Relaxed surfaces of Cu12RhGa3 (P4/mmm)

Miller indices refer to the conventional cell with roughly a = 3.6 Å, c = 14.7 Å. A slab's termination, or an adsorbate's site, needn't be the most stable one. Unless it was free, the lattice is the bulk crystal's, which may come from another functional.

A (114) slab (48 Cu, 12 Ga and 4 Rh atoms), relaxed in r2SCAN:
64
Lattice="5.1235 0 0 0 17.9592 0 0 0 20.7939" pbc="T T F"
Ga 0 2.939 6.971
Ga 0 12.064 7.121
Cu 1.27 0.729 7.22
Cu 3.854 0.729 7.22
Cu 2.562 2.959 7.221
Cu 1.263 5.142 7.199
Cu 3.861 5.142 7.199
Ga 2.562 7.592 7.171
Cu 1.264 9.826 7.32
Cu 3.86 9.826 7.32
Cu 2.562 12.059 7.313
Cu 1.281 14.268 7.325
Cu 3.843 14.268 7.325
Cu 0 16.469 7.299
Cu 2.562 16.466 7.284
Rh 0 7.458 7.435
Cu 0 1.539 9.298
Ga 2.562 1.478 9.264
Cu 1.275 3.722 9.286
Cu 3.849 3.722 9.286
Rh 2.562 6.078 9.274
Cu 2.562 15.011 9.336
Cu 1.277 17.224 9.299
Cu 3.846 17.224 9.299
Ga 0 6.016 9.419
Cu 1.288 8.409 9.45
Cu 3.836 8.409 9.45
Cu 0 10.602 9.399
Ga 2.562 10.641 9.399
Cu 1.267 12.832 9.413
Cu 3.856 12.832 9.413
Cu 0 15.013 9.361
Cu 1.274 2.242 11.344
Cu 3.85 2.242 11.344
Ga 0 0.009 11.395
Cu 2.562 0.049 11.395
Ga 2.562 4.635 11.375
Cu 2.562 13.597 11.433
Cu 1.294 15.778 11.381
Cu 3.829 15.778 11.381
Rh 0 4.573 11.52
Cu 1.287 6.928 11.508
Cu 3.837 6.928 11.508
Cu 2.562 9.111 11.496
Ga 0 9.173 11.53
Cu 1.284 11.386 11.495
Cu 3.839 11.386 11.495
Cu 0 13.599 11.458
Rh 2.562 3.192 13.359
Cu 1.298 0.825 13.474
Cu 3.826 0.825 13.474
Cu 0 12.144 13.51
Cu 2.562 12.141 13.495
Cu 1.281 14.342 13.469
Cu 3.843 14.342 13.469
Cu 0 16.551 13.481
Ga 0 3.059 13.622
Cu 1.299 5.509 13.595
Cu 3.825 5.509 13.595
Cu 0 7.692 13.573
Cu 1.292 9.922 13.574
Cu 3.832 9.922 13.574
Ga 2.562 16.546 13.673
Ga 2.562 7.712 13.823

A (114) slab with H added as an adsorbate (48 Cu, 12 Ga, 1 H and 4 Rh atoms), relaxed in r2SCAN with the first 32 atoms held:
65
Lattice="5.1235 0 0 0 17.9592 0 0 0 20.7939" pbc="T T F"
Ga 0 2.939 5.721
Cu 1.263 5.142 5.949
Cu 3.861 5.142 5.949
Ga 2.562 7.592 5.921
Ga 0 12.064 5.871
Cu 1.27 0.729 5.97
Cu 3.854 0.729 5.97
Cu 2.562 2.959 5.971
Cu 0 16.469 6.049
Cu 2.562 16.466 6.034
Cu 1.264 9.826 6.07
Cu 3.86 9.826 6.07
Cu 2.562 12.059 6.063
Cu 1.281 14.268 6.075
Cu 3.843 14.268 6.075
Rh 0 7.458 6.185
Cu 0 1.539 8.048
Ga 2.562 1.478 8.014
Cu 1.275 3.722 8.036
Cu 3.849 3.722 8.036
Rh 2.562 6.078 8.024
Cu 1.277 17.224 8.049
Cu 3.846 17.224 8.049
Cu 0 10.602 8.149
Ga 2.562 10.641 8.149
Cu 0 15.013 8.111
Cu 2.562 15.011 8.086
Ga 0 6.016 8.169
Cu 1.288 8.409 8.2
Cu 3.836 8.409 8.2
Cu 1.267 12.832 8.163
Cu 3.856 12.832 8.163
Cu 2.562 0.048 10.145
Cu 1.276 2.243 10.098
Cu 3.848 2.243 10.098
Ga 2.562 4.614 10.128
Cu 1.295 15.775 10.128
Cu 3.828 15.775 10.128
Ga 0 17.953 10.138
Cu 2.562 9.116 10.236
Cu 1.282 11.391 10.245
Cu 3.841 11.391 10.245
Cu 0 13.605 10.204
Cu 2.562 13.596 10.18
Rh 0 4.583 10.265
Cu 1.295 6.915 10.272
Cu 3.829 6.915 10.272
Ga 0 9.163 10.282
Cu 1.301 0.807 12.219
Cu 3.823 0.807 12.219
Rh 2.562 3.188 12.152
Cu 2.562 12.14 12.246
Cu 1.28 14.338 12.217
Cu 3.843 14.338 12.217
Cu 0 16.54 12.229
Cu 0 7.675 12.327
Cu 1.285 9.932 12.319
Cu 3.839 9.932 12.319
Cu 0 12.148 12.26
Ga 0 3.027 12.351
Cu 1.294 5.504 12.385
Cu 3.83 5.504 12.385
Ga 2.562 16.527 12.414
Ga 2.562 7.75 12.538
H 2.562 4.562 13.23

A (114) slab with H added as an adsorbate (48 Cu, 12 Ga, 1 H and 4 Rh atoms), relaxed in r2SCAN with the first 32 atoms held:
65
Lattice="5.1235 0 0 0 17.9592 0 0 0 20.7939" pbc="T T F"
Ga 0 2.939 5.721
Cu 1.263 5.142 5.949
Cu 3.861 5.142 5.949
Ga 2.562 7.592 5.921
Ga 0 12.064 5.871
Cu 1.27 0.729 5.97
Cu 3.854 0.729 5.97
Cu 2.562 2.959 5.971
Cu 0 16.469 6.049
Cu 2.562 16.466 6.034
Cu 1.264 9.826 6.07
Cu 3.86 9.826 6.07
Cu 2.562 12.059 6.063
Cu 1.281 14.268 6.075
Cu 3.843 14.268 6.075
Rh 0 7.458 6.185
Cu 0 1.539 8.048
Ga 2.562 1.478 8.014
Cu 1.275 3.722 8.036
Cu 3.849 3.722 8.036
Rh 2.562 6.078 8.024
Cu 1.277 17.224 8.049
Cu 3.846 17.224 8.049
Cu 0 10.602 8.149
Ga 2.562 10.641 8.149
Cu 0 15.013 8.111
Cu 2.562 15.011 8.086
Ga 0 6.016 8.169
Cu 1.288 8.409 8.2
Cu 3.836 8.409 8.2
Cu 1.267 12.832 8.163
Cu 3.856 12.832 8.163
Cu 2.562 0.027 10.135
Cu 1.276 2.235 10.1
Cu 3.848 2.235 10.1
Ga 2.562 4.638 10.119
Cu 1.288 15.763 10.125
Cu 3.835 15.763 10.125
Ga 0 0.003 10.175
Cu 2.562 9.105 10.247
Cu 1.286 11.381 10.248
Cu 3.838 11.381 10.248
Cu 0 13.588 10.204
Cu 2.562 13.588 10.181
Rh 0 4.559 10.278
Cu 1.284 6.925 10.254
Cu 3.84 6.925 10.254
Ga 0 9.169 10.285
Rh 2.562 3.174 12.157
Cu 1.275 14.315 12.217
Cu 3.849 14.315 12.217
Cu 0 16.533 12.239
Cu 1.286 0.796 12.262
Cu 3.838 0.796 12.262
Cu 1.306 5.506 12.338
Cu 3.817 5.506 12.338
Cu 0 7.682 12.323
Cu 1.292 9.91 12.328
Cu 3.831 9.91 12.328
Cu 0 12.125 12.263
Cu 2.562 12.125 12.25
Ga 0 3.095 12.379
Ga 2.562 16.482 12.385
Ga 2.562 7.704 12.568
H 2.562 1.7 13.084

A (114) slab with CH3 added as an adsorbate (1 C, 48 Cu, 12 Ga, 3 H and 4 Rh atoms), relaxed in r2SCAN with the first 32 atoms held:
68
Lattice="5.1235 0 0 0 17.9592 0 0 0 20.7939" pbc="T T F"
Ga 0 2.939 5.721
Cu 1.263 5.142 5.949
Cu 3.861 5.142 5.949
Ga 2.562 7.592 5.921
Ga 0 12.064 5.871
Cu 1.27 0.729 5.97
Cu 3.854 0.729 5.97
Cu 2.562 2.959 5.971
Cu 0 16.469 6.049
Cu 2.562 16.466 6.034
Cu 1.264 9.826 6.07
Cu 3.86 9.826 6.07
Cu 2.562 12.059 6.063
Cu 1.281 14.268 6.075
Cu 3.843 14.268 6.075
Rh 0 7.458 6.185
Cu 0 1.539 8.048
Ga 2.562 1.478 8.014
Cu 1.275 3.722 8.036
Cu 3.849 3.722 8.036
Rh 2.562 6.078 8.024
Cu 1.277 17.224 8.049
Cu 3.846 17.224 8.049
Cu 0 10.602 8.149
Ga 2.562 10.641 8.149
Cu 0 15.013 8.111
Cu 2.562 15.011 8.086
Ga 0 6.016 8.169
Cu 1.288 8.409 8.2
Cu 3.836 8.409 8.2
Cu 1.267 12.832 8.163
Cu 3.856 12.832 8.163
Cu 2.562 0.04 10.145
Cu 1.288 2.242 10.098
Cu 3.836 2.242 10.098
Ga 2.561 4.601 10.144
Cu 1.295 15.772 10.127
Cu 3.829 15.773 10.126
Ga 0 17.951 10.131
Cu 2.561 9.127 10.22
Cu 1.281 11.395 10.245
Cu 3.842 11.395 10.246
Cu 0 13.605 10.204
Cu 2.562 13.596 10.179
Rh 5.122 4.594 10.264
Cu 1.296 6.909 10.287
Cu 3.824 6.909 10.287
Ga 5.123 9.162 10.279
Cu 1.301 0.788 12.215
Cu 3.823 0.788 12.215
Rh 2.563 3.175 12.177
Cu 2.562 12.139 12.248
Cu 1.281 14.334 12.218
Cu 3.843 14.334 12.218
Cu 0 16.533 12.23
Ga 0.001 2.987 12.271
Cu 0 7.672 12.328
Cu 1.279 9.943 12.315
Cu 3.845 9.943 12.315
Cu 0 12.152 12.263
Cu 1.305 5.476 12.401
Cu 3.818 5.478 12.399
Ga 2.562 16.515 12.411
Ga 2.562 7.783 12.48
C 2.563 4.654 14.025
H 2.56 3.628 14.424
H 3.44 5.15 14.466
H 1.694 5.159 14.473

A (114) slab with CH3 added as an adsorbate (1 C, 48 Cu, 12 Ga, 3 H and 4 Rh atoms), relaxed in r2SCAN with the first 32 atoms held:
68
Lattice="5.1235 0 0 0 17.9592 0 0 0 20.7939" pbc="T T F"
Ga 0 2.939 5.721
Cu 1.263 5.142 5.949
Cu 3.861 5.142 5.949
Ga 2.562 7.592 5.921
Ga 0 12.064 5.871
Cu 1.27 0.729 5.97
Cu 3.854 0.729 5.97
Cu 2.562 2.959 5.971
Cu 0 16.469 6.049
Cu 2.562 16.466 6.034
Cu 1.264 9.826 6.07
Cu 3.86 9.826 6.07
Cu 2.562 12.059 6.063
Cu 1.281 14.268 6.075
Cu 3.843 14.268 6.075
Rh 0 7.458 6.185
Cu 0 1.539 8.048
Ga 2.562 1.478 8.014
Cu 1.275 3.722 8.036
Cu 3.849 3.722 8.036
Rh 2.562 6.078 8.024
Cu 1.277 17.224 8.049
Cu 3.846 17.224 8.049
Cu 0 10.602 8.149
Ga 2.562 10.641 8.149
Cu 0 15.013 8.111
Cu 2.562 15.011 8.086
Ga 0 6.016 8.169
Cu 1.288 8.409 8.2
Cu 3.836 8.409 8.2
Cu 1.267 12.832 8.163
Cu 3.856 12.832 8.163
Ga 0.001 -0.001 10.147
Cu 2.56 0.043 10.149
Cu 1.273 2.236 10.094
Cu 3.85 2.234 10.093
Ga 2.562 4.626 10.119
Cu 1.295 15.775 10.117
Cu 3.83 15.776 10.118
Cu 1.288 6.907 10.24
Cu 1.293 11.38 10.228
Cu 0.005 13.582 10.221
Cu 2.561 13.578 10.198
Rh 5.121 4.563 10.262
Cu 3.839 6.928 10.25
Cu 2.546 9.113 10.264
Ga 0.024 9.176 10.298
Cu 3.848 11.402 10.295
Rh 2.568 3.184 12.101
Cu 1.298 0.824 12.228
Cu 3.828 0.825 12.227
Cu 3.846 14.347 12.195
Cu 1.287 14.395 12.191
Cu 5.121 16.556 12.229
Cu 1.304 5.49 12.336
Cu 3.831 5.494 12.335
Cu 0.015 7.669 12.312
Cu 3.836 9.857 12.287
Cu 0.031 12.138 12.318
Cu 2.545 12.125 12.307
Ga 0.005 3.058 12.376
Cu 1.297 9.939 12.401
Ga 2.568 16.552 12.42
Ga 2.562 7.676 12.535
C 1.301 11.515 14.001
H 0.424 12.043 14.404
H 2.174 12.039 14.416
H 1.293 10.521 14.469
